Relaxed point defects in Rb2MgSiTe4 (I-42m)

Each is one defect in a periodic cell, named by the atoms that it adds and removes. Nearby atoms may have rearranged, and its site needn't be the most stable one. Unless it was free, the lattice is the bulk crystal's, which may come from another functional.

Mg in place of one Te atom (Mg7Rb12Si6Te23, charge -2), relaxed in r2SCAN+rVV10:
48
Lattice="4.3874 4.3874 10.6934 -4.3874 -4.3874 10.6934 8.7749 -8.7749 0" pbc="T T T"
Si 4.399 -4.364 0.058
Te 5.81 -5.769 1.667
Te 2.999 -2.974 1.692
Si 0.105 0.01 3.57
Mg 4.384 -4.408 3.681
Te 7.267 -7.381 5.17
Te 1.412 -1.591 5.23
Te 2.984 -5.8 5.663
Te 5.836 -2.96 5.658
Rb 9.08 -4.542 7.028
Mg -0.011 -0.026 7.029
Rb 4.25 0.285 7.048
Rb 4.468 -8.828 7.106
Rb -0.076 -4.357 7.132
Si 4.41 -4.373 7.209
Te 5.877 -5.752 8.762
Te 3.027 -2.909 8.762
Te 7.352 -10.185 9.048
Te 10.184 -7.364 9.038
Te 1.401 -7.358 9.125
Te 7.359 -1.391 9.183
Si 8.773 -8.775 10.599
Rb 4.38 -8.699 10.635
Rb 0.047 -4.388 10.65
Mg 4.519 -12.961 10.726
Mg 4.526 -4.252 10.703
Rb 8.932 -4.339 10.67
Rb 4.421 0.157 10.691
Te 7.375 -7.319 12.149
Te 1.441 -1.415 12.147
Te 3.055 -5.689 12.622
Te 3.028 3.011 12.608
Mg 6.007 -11.484 12.847
Te 5.873 -2.901 12.764
Rb 8.858 -4.547 14.248
Mg -0.057 -0.056 14.168
Rb 4.169 -8.635 14.256
Rb 0.092 -4.622 14.283
Si 4.429 -4.341 14.291
Rb 4.216 0.059 14.257
Te -1.797 -1.803 15.29
Te 5.81 -5.793 15.872
Te 2.969 -2.974 15.873
Te 10 -7.545 16.247
Mg 4.37 -4.411 17.868
Si 8.52 -9.005 17.955
Te 7.344 -7.174 19.541
Te 1.544 -1.4 19.576

Mg in place of one Te atom (Mg7Rb12Si6Te23, charge +3, atomic moments summing to 0.6 μB), loosely relaxed in r2SCAN+rVV10:
48
Lattice="4.3874 4.3874 10.6934 -4.3874 -4.3874 10.6934 8.7749 -8.7749 0" pbc="T T T"
Te 5.732 -5.861 1.472
Te 2.935 -3.008 1.478
Te -0.814 -0.821 2.166
Mg 4.311 -4.463 3.493
Si 9.419 -8.123 3.69
Te 7.529 -7.307 5.274
Te 1.476 -1.24 5.259
Te 2.921 -5.845 5.485
Te 5.709 -3.046 5.527
Rb 4.286 -8.756 7.054
Rb 0.033 -4.473 7.063
Si 4.313 -4.456 7.083
Rb 8.75 -4.34 7.129
Rb 4.43 -0.015 7.131
Mg -0.009 -0.015 7.323
Te 5.754 -5.873 8.628
Te 2.919 -3.006 8.639
Te 1.322 -7.45 8.953
Te 7.298 -1.469 9.021
Te 7.207 -10.329 9.166
Te 1.305 1.305 9.46
Mg 4.21 4.209 10.31
Rb 0.095 -4.55 10.544
Rb 4.212 -8.688 10.554
Mg 4.424 -4.349 10.605
Si 8.715 -0.053 10.562
Rb 8.567 -4.467 10.698
Rb 4.33 -0.198 10.711
Si -0.21 -0.209 10.785
Te 7.07 -7.746 12.48
Te 3 -5.776 12.529
Te 1.025 -1.706 12.479
Te 5.807 -2.966 12.632
Mg 6.947 -10.595 13.444
Si 4.383 -4.4 14.159
Rb 8.876 -4.313 14.243
Rb 4.483 0.097 14.246
Rb 3.978 -8.674 14.27
Rb 0.12 -4.776 14.273
Mg 0.161 0.157 14.451
Te 5.787 -5.846 15.716
Te 2.949 -2.982 15.712
Te 7.357 -10.187 16.28
Te 10.329 -7.217 16.277
Mg 4.302 -4.475 17.677
Si 0.081 0.08 17.746
Te 7.32 -7.334 19.26
Te 1.442 -1.455 19.257

Mg in place of one Te atom (Mg7Rb12Si6Te23, charge +1, atomic moments summing to 0.4 μB), loosely relaxed in r2SCAN+rVV10:
48
Lattice="4.3874 4.3874 10.6934 -4.3874 -4.3874 10.6934 8.7749 -8.7749 0" pbc="T T T"
Te 5.792 -5.828 1.519
Te 2.955 -2.997 1.513
Mg 4.365 -4.418 3.526
Si 0.384 0.37 3.659
Te 7.415 -7.304 5.253
Te 1.461 -1.378 5.265
Te 2.962 -5.81 5.523
Te 5.766 -3.015 5.565
Rb 4.371 -8.747 7.079
Rb 0.027 -4.416 7.085
Si 4.355 -4.422 7.13
Rb 8.768 -4.433 7.146
Rb 4.341 -0.009 7.139
Mg 8.719 -8.827 7.192
Te 5.781 -5.828 8.703
Te 2.944 -2.995 8.7
Te 1.36 -7.426 9
Te 7.324 -1.449 9.086
Te 7.235 -10.296 9.166
Te 1.323 1.324 9.255
Mg 13.006 -4.531 10.432
Rb 4.273 -8.67 10.61
Rb 0.092 -4.507 10.594
Si 8.646 -8.896 10.724
Rb 8.7 -4.457 10.731
Mg 4.427 -4.344 10.656
Rb 4.319 -0.074 10.734
Te 7.213 -7.544 12.371
Te 1.195 -1.585 12.369
Te 2.996 -5.763 12.606
Te 5.82 -2.953 12.665
Te 3.289 3.287 12.755
Mg 6.722 -10.814 13.092
Si 4.398 -4.374 14.211
Rb 4.105 -8.686 14.305
Rb 0.072 -4.672 14.31
Rb 8.887 -4.33 14.255
Mg 0.103 0.103 14.335
Rb 4.452 0.11 14.252
Te 5.805 -5.811 15.772
Te 2.961 -2.968 15.773
Te 7.329 -10.213 16.135
Te 1.484 1.482 16.247
Si 8.79 -8.756 17.72
Mg 4.315 -4.459 17.738
Te 7.319 -7.368 19.278
Te 1.398 -1.452 19.285
Si 4.37 -4.418 21.321

Mg in place of one Te atom (Mg7Rb12Si6Te23, charge -1, atomic moments summing to 0.4 μB), loosely relaxed in r2SCAN+rVV10:
48
Lattice="4.3874 4.3874 10.6934 -4.3874 -4.3874 10.6934 8.7749 -8.7749 0" pbc="T T T"
Te 5.812 -5.774 1.645
Te 3.003 -2.96 1.652
Si 0.027 -0.046 3.541
Mg 4.383 -4.394 3.65
Te 7.298 -7.399 5.143
Te 1.389 -1.541 5.19
Te 2.983 -5.793 5.624
Te 5.821 -2.955 5.64
Rb 4.447 -8.823 7.112
Rb 9.045 -4.516 7.053
Rb -0.067 -4.364 7.129
Mg -0.037 -0.047 7.062
Rb 4.274 0.27 7.062
Si 4.402 -4.377 7.184
Te 5.87 -5.759 8.734
Te 3.02 -2.908 8.731
Te 10.176 -7.372 9.035
Te 7.331 -10.208 9.11
Te 1.41 -7.365 9.096
Te 7.373 -1.388 9.162
Rb 4.373 -8.653 10.642
Rb 0.114 -4.398 10.641
Si 0.001 0.002 10.618
Si 0.024 -8.747 10.725
Mg 4.522 -4.252 10.68
Rb 8.88 -4.338 10.663
Rb 4.42 0.104 10.683
Mg 4.401 -13.104 10.772
Te 7.365 -7.326 12.162
Te 1.438 -1.416 12.165
Te 3.066 -5.687 12.614
Te 2.951 2.941 12.639
Te 5.873 -2.9 12.743
Mg 6.005 -11.5 13.001
Mg 8.766 -8.779 14.162
Rb 4.174 -8.606 14.277
Rb 0.133 -4.608 14.294
Rb 8.82 -4.487 14.255
Si 4.436 -4.335 14.279
Rb 4.279 0.026 14.257
Te 7.036 -10.509 15.344
Te 5.815 -5.794 15.85
Te 2.972 -2.966 15.854
Te 1.275 1.274 16.262
Mg 4.371 -4.41 17.839
Si 8.584 -8.956 17.932
Te 7.404 -7.229 19.576
Te 1.517 -1.349 19.604

Mg in place of one Rb atom (Mg7Rb11Si6Te24, charge +1), relaxed in r2SCAN+rVV10:
48
Lattice="4.3874 4.3874 10.6934 -4.3874 -4.3874 10.6934 8.7749 -8.7749 0" pbc="T T T"
Si 4.544 -4.491 0.14
Te 3.085 -3.044 1.626
Te 5.898 -5.925 1.694
Si 0.028 -0.06 3.534
Mg 4.389 -4.531 3.625
Te 7.368 -7.439 5.126
Te 1.418 -1.511 5.107
Te 2.921 -5.871 5.637
Te 5.779 -3.047 5.592
Rb 8.762 -4.461 7.083
Rb -0.063 -4.39 7.083
Si 4.268 -4.359 7.132
Mg -0.019 -0.126 7.079
Rb 4.434 -0.015 7.111
Rb 4.495 -8.874 7.174
Te 2.861 -2.903 8.682
Te 5.761 -5.68 8.793
Te 7.245 -10.27 9.043
Te 10.083 -7.416 9.061
Te 7.508 -1.35 9.137
Te 1.767 -7.538 9.335
Mg 4.373 -13.101 10.649
Si 8.652 -8.859 10.56
Rb -0.044 -4.456 10.64
Mg 4.411 -7.221 10.698
Rb 8.831 -4.427 10.696
Mg 4.39 -3.982 10.704
Rb 4.417 0.123 10.673
Te 7.061 -7.485 12.061
Te 1.31 -1.389 12.216
Te 3.045 -5.682 12.631
Te 2.993 2.951 12.634
Te -2.948 -3.046 12.658
Te 5.912 -2.9 12.734
Rb 4.345 -8.89 14.166
Mg 8.584 -8.851 14.192
Rb 4.299 -0.031 14.23
Rb 8.822 -4.465 14.284
Rb 0.028 -4.423 14.27
Si 4.543 -4.383 14.29
Te 5.881 -5.923 15.791
Te 3.082 -3.076 15.897
Te 10.085 -7.459 16.123
Te -1.463 -1.516 16.208
Si 8.705 -8.833 17.765
Mg 4.633 -4.464 17.846
Te 7.316 -7.398 19.332
Te 1.392 -1.421 19.353

Mg in place of one Si atom (Mg7Rb12Si5Te24, charge -2), relaxed in r2SCAN+rVV10:
48
Lattice="4.3874 4.3874 10.6934 -4.3874 -4.3874 10.6934 8.7749 -8.7749 0" pbc="T T T"
Si 4.385 -4.393 0.035
Mg -0.004 -0.004 0.078
Te 5.793 -5.798 1.624
Te 2.987 -2.974 1.621
Mg 0 -0.003 3.535
Mg 4.382 -4.391 3.635
Te 7.227 -7.224 5.26
Te 1.544 -1.561 5.259
Te 2.972 -5.799 5.618
Te 5.789 -2.977 5.612
Mg 0.001 -0.002 6.936
Rb 4.461 -8.751 7.13
Rb 8.744 -4.45 7.14
Rb 0.029 -4.324 7.138
Rb 4.328 -0.04 7.131
Si 4.387 -4.392 7.21
Te 5.785 -5.789 8.834
Te 2.991 -2.992 8.831
Te 7.383 -10.157 8.995
Te 1.386 1.385 8.997
Te 1.405 -7.371 9.142
Te 7.358 -1.405 9.139
Si 0.002 -0.005 10.605
Rb 4.403 -8.841 10.676
Rb -0.066 -4.377 10.671
Rb 8.843 -4.409 10.671
Rb 4.365 0.063 10.678
Mg 4.383 -4.393 10.791
Te 7.363 -7.36 12.212
Te 1.41 -1.425 12.218
Te -2.859 -2.869 12.476
Te 2.858 2.857 12.481
Te 2.961 -5.809 12.763
Te 5.802 -2.966 12.751
Rb 4.419 -8.865 14.249
Mg -0.005 -0.006 14.192
Rb 4.358 0.079 14.248
Rb -0.091 -4.358 14.255
Si 4.389 -4.39 14.31
Rb 8.864 -4.42 14.255
Te 5.807 -5.818 15.874
Te 2.966 -2.966 15.871
Te 7.366 -10.175 16.216
Te 1.396 1.398 16.208
Mg 4.386 -4.39 17.843
Si 0.001 -0.005 17.8
Te 7.363 -7.36 19.355
Te 1.412 -1.421 19.361

Mg in place of one Si atom (Mg7Rb12Si5Te24, charge -1, atomic moments summing to 0.6 μB), relaxed in r2SCAN+rVV10:
48
Lattice="4.3874 4.3874 10.6934 -4.3874 -4.3874 10.6934 8.7749 -8.7749 0" pbc="T T T"
Si 4.386 -4.393 0.025
Mg 0.003 0 0.027
Te 5.805 -5.794 1.609
Te 2.973 -2.982 1.605
Mg 8.782 -8.764 3.487
Mg 4.381 -4.393 3.605
Te 7.263 -7.214 5.242
Te 1.503 -1.572 5.24
Te 2.976 -5.803 5.593
Te 5.785 -2.974 5.584
Mg -0.003 -0.004 6.93
Rb 4.435 -8.755 7.133
Rb 0.028 -4.379 7.135
Rb 8.743 -4.395 7.135
Rb 4.352 -0.034 7.132
Si 4.389 -4.393 7.173
Te 5.79 -5.781 8.797
Te 2.984 -3.003 8.788
Te 1.405 -7.371 9.131
Te 10.129 -7.409 9.083
Te -1.353 -1.359 9.07
Te 7.362 -1.405 9.127
Rb 4.387 -8.776 10.679
Rb -0.016 -4.402 10.676
Rb 8.788 -4.38 10.679
Si -0.002 -0.004 10.731
Rb 4.39 -0.013 10.681
Mg 4.382 -4.393 10.774
Te 7.355 -7.346 12.283
Te 1.418 -1.433 12.286
Te 5.913 -11.599 12.423
Te 2.864 2.816 12.422
Te 2.96 -5.805 12.741
Te 5.802 -2.975 12.737
Rb 4.418 -8.832 14.244
Rb 4.358 0.04 14.246
Rb -0.086 -4.362 14.253
Si 4.386 -4.392 14.301
Rb 8.856 -4.417 14.257
Mg -0.008 -0.007 14.252
Te 5.815 -5.807 15.865
Te 2.962 -2.973 15.865
Te 7.348 -10.184 16.25
Te 1.415 1.402 16.237
Mg 4.388 -4.39 17.837
Si 0 -0.004 17.813
Te 7.366 -7.356 19.371
Te 1.408 -1.427 19.373

Si in place of one Te atom (Mg6Rb12Si7Te23, charge -1, atomic moments summing to 0.3 μB), loosely relaxed in r2SCAN+rVV10:
48
Lattice="4.3874 4.3874 10.6934 -4.3874 -4.3874 10.6934 8.7749 -8.7749 0" pbc="T T T"
Si 4.393 -4.381 0.042
Te 5.79 -5.812 1.628
Te 2.965 -2.982 1.63
Si 0.117 0.113 3.419
Mg 4.386 -4.39 3.611
Te 7.336 -7.382 5.095
Te 1.397 -1.443 5.094
Te 2.972 -5.803 5.589
Te 5.796 -2.981 5.587
Mg -0.001 -0.004 7.029
Rb 4.425 -8.785 7.117
Rb 8.76 -4.426 7.131
Rb -0.005 -4.348 7.121
Rb 4.35 -0.014 7.12
Si 4.385 -4.394 7.168
Te 5.784 -5.819 8.757
Te 2.963 -2.987 8.752
Te -1.402 -1.409 9.046
Te 1.401 1.401 9.047
Te 1.412 -7.368 9.143
Te 7.356 -1.405 9.168
Si -0.002 -0.003 10.631
Rb 4.419 -8.884 10.706
Rb -0.109 -4.355 10.698
Mg 4.371 -4.404 10.732
Rb 8.872 -4.39 10.688
Rb 4.383 0.094 10.696
Mg -4.263 -4.283 10.824
Te 7.359 -7.353 12.21
Te 1.415 -1.424 12.211
Te 2.966 -5.814 12.72
Te 11.745 -5.801 12.696
Si -2.953 -2.951 12.724
Te 5.788 -2.988 12.709
Rb 4.451 -8.81 14.245
Rb -0.043 -4.317 14.248
Mg -0.054 -0.054 14.196
Si 4.377 -4.398 14.292
Rb 8.79 -4.428 14.259
Rb 4.348 0.013 14.252
Te 5.795 -5.808 15.878
Te 2.967 -2.976 15.873
Te -1.424 -1.432 16.22
Te 1.379 1.363 16.183
Si -0.015 -0.018 17.819
Mg 4.377 -4.392 17.862
Te 7.356 -7.374 19.402
Te 1.405 -1.434 19.391

Si in place of one Mg atom (Mg5Rb12Si7Te24, charge +2), relaxed in r2SCAN+rVV10:
48
Lattice="4.3874 4.3874 10.6934 -4.3874 -4.3874 10.6934 8.7749 -8.7749 0" pbc="T T T"
Si 0.004 0.001 0.006
Te 5.806 -5.815 1.498
Te 2.967 -2.966 1.497
Mg 4.386 -4.391 3.503
Si 0.003 0.001 3.536
Te 7.373 -7.366 5.081
Te 1.407 -1.41 5.08
Te 2.981 -5.796 5.495
Te 5.794 -2.98 5.488
Rb 4.354 -8.754 7.138
Rb 0.026 -4.428 7.144
Si 4.388 -4.386 7.07
Rb 8.75 -4.347 7.143
Mg -0.001 -0.004 7.136
Rb 4.43 -0.024 7.138
Te 5.797 -5.798 8.652
Te 2.974 -2.981 8.653
Te 1.404 -7.365 9.047
Te 7.366 -1.409 9.054
Te 7.368 -10.17 9.175
Te 1.4 1.394 9.167
Rb 4.406 -8.59 10.694
Rb 0.187 -4.37 10.685
Mg 4.386 -4.391 10.665
Rb 8.599 -4.408 10.686
Rb 4.367 -0.179 10.694
Si 0.001 -0.001 10.777
Te 7.373 -7.373 12.379
Te 11.829 -5.714 12.416
Te -3.046 -3.058 12.412
Te 1.4 -1.407 12.379
Te 2.992 -5.79 12.69
Te 5.79 -2.993 12.679
Rb 4.353 -8.765 14.229
Rb 0.009 -4.422 14.238
Rb 8.766 -4.349 14.237
Rb 4.43 -0.009 14.23
Si 4.39 -4.385 14.268
Mg -0.003 -0.004 14.363
Te 5.815 -5.83 15.825
Te 2.956 -2.952 15.828
Te 7.349 -10.193 16.382
Te 1.424 1.413 16.372
Mg 4.386 -4.392 17.767
Si 0.002 -0.001 17.882
Te 7.436 -7.436 19.679
Te 1.336 -1.349 19.68
Si 4.389 -4.388 21.315

Si in place of one Mg atom (Mg5Rb12Si7Te24, charge +1, atomic moments summing to 0.6 μB), relaxed in r2SCAN+rVV10:
48
Lattice="4.3874 4.3874 10.6934 -4.3874 -4.3874 10.6934 8.7749 -8.7749 0" pbc="T T T"
Si -0.005 -0.005 0.052
Te 5.806 -5.814 1.521
Te 2.968 -2.964 1.522
Mg 4.386 -4.391 3.51
Si 0.003 0 3.552
Te 7.359 -7.366 5.105
Te 1.412 -1.417 5.106
Te 2.978 -5.798 5.507
Te 5.798 -2.98 5.497
Rb 4.364 -8.771 7.133
Rb 0.009 -4.415 7.137
Si 4.389 -4.386 7.077
Rb 8.767 -4.359 7.136
Mg 0 -0.003 7.127
Rb 4.421 -0.005 7.131
Te 5.799 -5.798 8.66
Te 2.974 -2.98 8.663
Te 7.37 -10.17 9.139
Te 1.405 -7.37 9.062
Te 7.368 -1.409 9.07
Te 1.403 1.396 9.133
Rb 4.402 -8.668 10.691
Rb 0.11 -4.371 10.683
Mg 4.387 -4.39 10.662
Rb 8.676 -4.408 10.685
Rb 4.371 -0.101 10.693
Si 0.001 0.001 10.737
Te 7.37 -7.373 12.341
Te 1.401 -1.407 12.34
Te -3 -3.006 12.563
Te 2.997 2.996 12.587
Te 2.985 -5.791 12.673
Te 5.793 -2.986 12.665
Rb 4.37 -8.776 14.239
Rb 0 -4.409 14.245
Rb 8.777 -4.361 14.248
Rb 4.416 0 14.242
Si 4.391 -4.387 14.252
Mg 0 -0.002 14.333
Te 5.813 -5.82 15.821
Te 2.961 -2.962 15.821
Te -1.415 -1.414 16.336
Te 1.422 1.412 16.327
Mg 4.386 -4.393 17.776
Si 0.004 0.002 17.873
Te 7.41 -7.412 19.568
Te 1.362 -1.367 19.571
Si 4.388 -4.388 21.339
